Relaxed surfaces of Ta2S (P4/nmm)

Miller indices refer to the conventional cell with roughly a = 3.3 Å, c = 9.3 Å. A slab's termination, or an adsorbate's site, needn't be the most stable one. Unless it was free, the lattice is the bulk crystal's, which may come from another functional.

A (111) slab (10 S and 20 Ta atoms), relaxed in r2SCAN+rVV10:
30
Lattice="4.6798 0 0 2.3399 9.5502 0 0 0 25.6679" pbc="T T F"
S 4.68 5.199 7.26
Ta 2.34 5.851 7.893
Ta 4.68 7.506 8.202
Ta 2.34 8.838 8.572
S 4.68 1.744 8.83
Ta 2.34 0.926 9.089
S 2.34 4.075 9.631
Ta 4.68 5.123 9.904
Ta 2.34 6.783 10.417
Ta 4.68 8.345 10.825
Ta 4.68 0.492 11.229
S 2.34 1.411 11.502
S 4.68 3.556 11.886
Ta 2.34 4.505 12.164
Ta 4.68 6.181 12.622
Ta 2.34 7.76 13.046
Ta 4.68 9.436 13.504
S 4.68 0.834 13.782
S 2.34 2.979 14.166
Ta 4.68 3.898 14.439
Ta 2.34 5.595 14.843
Ta 4.68 7.157 15.251
Ta 2.34 8.817 15.764
S 2.34 0.315 16.036
Ta 2.339 3.465 16.579
S 4.679 2.647 16.838
Ta 4.68 5.103 17.096
Ta 2.34 6.434 17.466
Ta 4.679 8.09 17.775
S 2.339 8.742 18.408

A (113) slab (12 S and 24 Ta atoms), relaxed in r2SCAN+rVV10:
36
Lattice="4.6798 0 0 2.3399 11.6192 0 0 0 28.3991" pbc="T T F"
S 4.68 3.113 7.477
Ta 2.34 3.474 8.329
S 2.34 1.168 9.269
Ta 4.68 4.846 9.278
Ta 4.68 2.022 9.855
Ta 2.34 5.901 10.153
Ta 2.34 3.287 11.008
S 2.34 11.426 11.085
Ta 4.68 7.184 11.305
S 2.34 8.033 11.377
Ta 2.34 0.551 11.723
Ta 4.68 4.547 12.013
Ta 4.68 1.847 12.81
S 4.68 9.908 12.891
Ta 2.34 5.971 13.06
Ta 2.34 10.654 13.546
S 4.68 6.664 13.727
Ta 2.34 3.072 13.791
Ta 2.34 0.376 14.608
S 2.34 8.403 14.673
Ta 4.68 4.413 14.853
Ta 4.68 9.096 15.339
S 2.34 5.159 15.508
Ta 4.68 1.601 15.589
Ta 2.34 10.519 16.386
Ta 2.34 2.897 16.676
S 4.68 7.034 17.022
Ta 2.34 7.883 17.094
S 4.68 3.641 17.314
Ta 2.34 0.161 17.391
Ta 4.68 9.166 18.246
Ta 4.68 1.425 18.544
S 2.34 2.279 19.13
Ta 2.34 10.221 19.121
Ta 4.68 11.593 20.07
S 4.68 0.334 20.922

A (113) slab (18 S and 36 Ta atoms), relaxed in r2SCAN+rVV10:
54
Lattice="4.6798 0 0 2.3399 11.6192 0 0 0 33.9929" pbc="T T F"
S 4.68 2.988 7.477
Ta 2.34 3.383 8.31
Ta 4.68 4.773 9.227
S 2.34 1.086 9.293
Ta 4.68 1.95 9.884
Ta 2.34 5.852 10.082
Ta 2.34 3.243 10.987
S 2.34 11.35 11.118
Ta 4.68 7.146 11.207
S 2.34 8.003 11.302
Ta 2.34 0.505 11.745
Ta 4.68 4.513 11.961
Ta 4.68 1.823 12.813
Ta 2.34 5.936 12.967
S 4.68 9.898 12.961
S 4.68 6.678 13.623
Ta 2.34 10.692 13.596
Ta 2.34 3.059 13.774
Ta 2.34 0.393 14.666
Ta 4.68 4.444 14.782
S 2.34 8.488 14.84
S 2.34 5.194 15.385
Ta 4.68 9.245 15.448
Ta 4.68 1.625 15.61
Ta 2.34 10.597 16.516
Ta 2.34 2.977 16.653
S 4.68 7.083 16.776
S 4.68 3.743 17.217
Ta 2.34 7.849 17.34
Ta 2.34 0.229 17.477
Ta 4.68 9.201 18.383
Ta 4.68 1.581 18.545
S 2.34 5.632 18.608
S 2.34 2.338 19.152
Ta 4.68 6.382 19.211
Ta 2.34 10.433 19.327
Ta 2.34 7.767 20.219
Ta 2.34 0.135 20.397
S 4.68 4.148 20.37
S 4.68 0.928 21.032
Ta 2.34 4.89 21.026
Ta 4.68 9.003 21.18
Ta 4.68 6.313 22.032
Ta 2.34 10.321 22.248
S 2.34 2.823 22.691
Ta 4.68 3.68 22.786
S 4.68 11.095 22.875
Ta 2.34 7.583 23.006
Ta 2.34 4.974 23.911
Ta 4.68 8.876 24.109
S 2.34 9.74 24.7
Ta 4.68 6.053 24.765
Ta 2.34 7.443 25.683
S 4.68 7.838 26.516

A (110) slab (10 S and 20 Ta atoms), relaxed in r2SCAN+rVV10:
30
Lattice="4.6798 0 0 0 9.2591 0 0 0 24.2595" pbc="T T F"
S 0 3.159 7.176
S 2.34 6.1 7.176
Ta 0 0.693 7.519
Ta 2.34 8.566 7.519
Ta 2.34 2.381 7.628
Ta 0 6.878 7.628
Ta 2.34 0.808 9.836
Ta 0 2.559 9.775
S 2.34 3.564 9.791
S 0 5.695 9.791
Ta 2.34 6.7 9.775
Ta 0 8.452 9.836
Ta 0 0.804 12.13
Ta 2.34 2.543 12.13
S 0 3.486 12.13
S 2.34 5.773 12.13
Ta 0 6.716 12.13
Ta 2.34 8.455 12.13
Ta 2.34 0.808 14.424
Ta 0 8.452 14.424
Ta 0 2.559 14.484
S 2.34 3.564 14.468
S 0 5.695 14.468
Ta 2.34 6.7 14.484
Ta 2.34 2.381 16.632
Ta 0 6.878 16.632
Ta 0 0.693 16.74
Ta 2.34 8.566 16.74
S 0 3.159 17.084
S 2.34 6.1 17.084

A (112) slab (12 S and 24 Ta atoms), relaxed in r2SCAN+rVV10:
36
Lattice="4.6798 0 0 0 10.3745 0 0 0 28.4596" pbc="T T F"
S 0 4.077 7.352
Ta 2.34 4.599 8.119
Ta 0 6.12 8.795
Ta 2.34 7.335 9.447
S 2.34 2.531 9.484
Ta 0 3.459 9.9
Ta 0 8.81 10.306
S 2.34 9.674 10.253
Ta 2.34 4.933 10.79
S 0 1.518 11.539
Ta 0 6.366 11.533
Ta 2.34 2.383 12.012
Ta 2.34 7.956 12.273
Ta 0 3.878 12.842
S 0 8.772 12.758
S 2.34 0.43 13.64
Ta 2.34 5.277 13.567
Ta 0 1.279 14.115
Ta 0 6.804 14.344
S 2.34 7.653 14.819
Ta 2.34 2.806 14.893
Ta 0 4.206 15.617
S 0 9.686 15.702
Ta 2.34 0.127 16.186
Ta 2.34 5.701 16.448
Ta 0 1.718 16.927
S 0 6.566 16.921
Ta 2.34 3.15 17.669
S 2.34 8.784 18.206
Ta 0 9.648 18.154
Ta 0 4.624 18.559
Ta 2.34 0.749 19.012
S 2.34 5.553 18.976
Ta 0 1.963 19.665
Ta 2.34 3.484 20.34
S 0 4.007 21.107

A (213) slab (18 S and 36 Ta atoms), relaxed in r2SCAN+rVV10:
54
Lattice="7.3994 0 0 -1.4799 10.2684 0 0 0 27.0586" pbc="T T F"
Ta 4.043 3.171 7.743
S 6.322 4.237 7.658
Ta 1.909 1.459 7.755
S 5.893 10.136 8.178
Ta 1.091 3.847 8.82
Ta 4.082 0.425 8.918
Ta 6.35 2.022 8.925
S 3.25 5.127 9.001
Ta 0.456 8.996 9.201
S 2.755 8.318 9.758
Ta 5.532 4.623 10.087
Ta 1.158 1.016 10.329
Ta 3.351 2.743 10.277
S 0.335 5.871 10.26
Ta 4.837 9.466 10.41
Ta 2.585 5.27 11.445
Ta 0.371 3.418 11.527
S -0.387 8.821 11.455
Ta 5.575 1.634 11.587
S 4.809 6.484 11.592
Ta 1.887 9.956 11.685
Ta -0.394 5.953 12.739
S 4.082 9.472 12.779
Ta 2.6 2.31 12.91
Ta 4.814 4.059 12.851
S 1.841 7.166 12.941
Ta 0.384 0.421 13.023
Ta 4.056 6.618 14.035
Ta 1.84 4.729 14.148
S 1.119 10.14 14.118
Ta -0.374 2.979 14.208
Ta 4.833 1.085 14.32
S -1.122 7.835 14.28
Ta 1.073 7.35 15.373
S 7.03 0.554 15.467
Ta 4.068 3.62 15.532
Ta 6.264 5.404 15.471
Ta 1.854 1.768 15.614
S 3.347 8.485 15.604
Ta 5.523 7.84 16.648
Ta 3.281 6.022 16.729
S 4.104 1.167 16.799
Ta 1.088 4.295 16.782
Ta 6.307 2.415 16.972
S 0.205 8.988 17.3
Ta 2.504 8.311 17.857
S 1.19 1.911 18.057
Ta 5.489 5.016 18.134
Ta 0.358 6.614 18.14
Ta 3.349 3.191 18.239
S 4.467 7.171 18.88
Ta 0.397 3.867 19.316
Ta 2.531 5.579 19.303
S 5.517 2.801 19.401
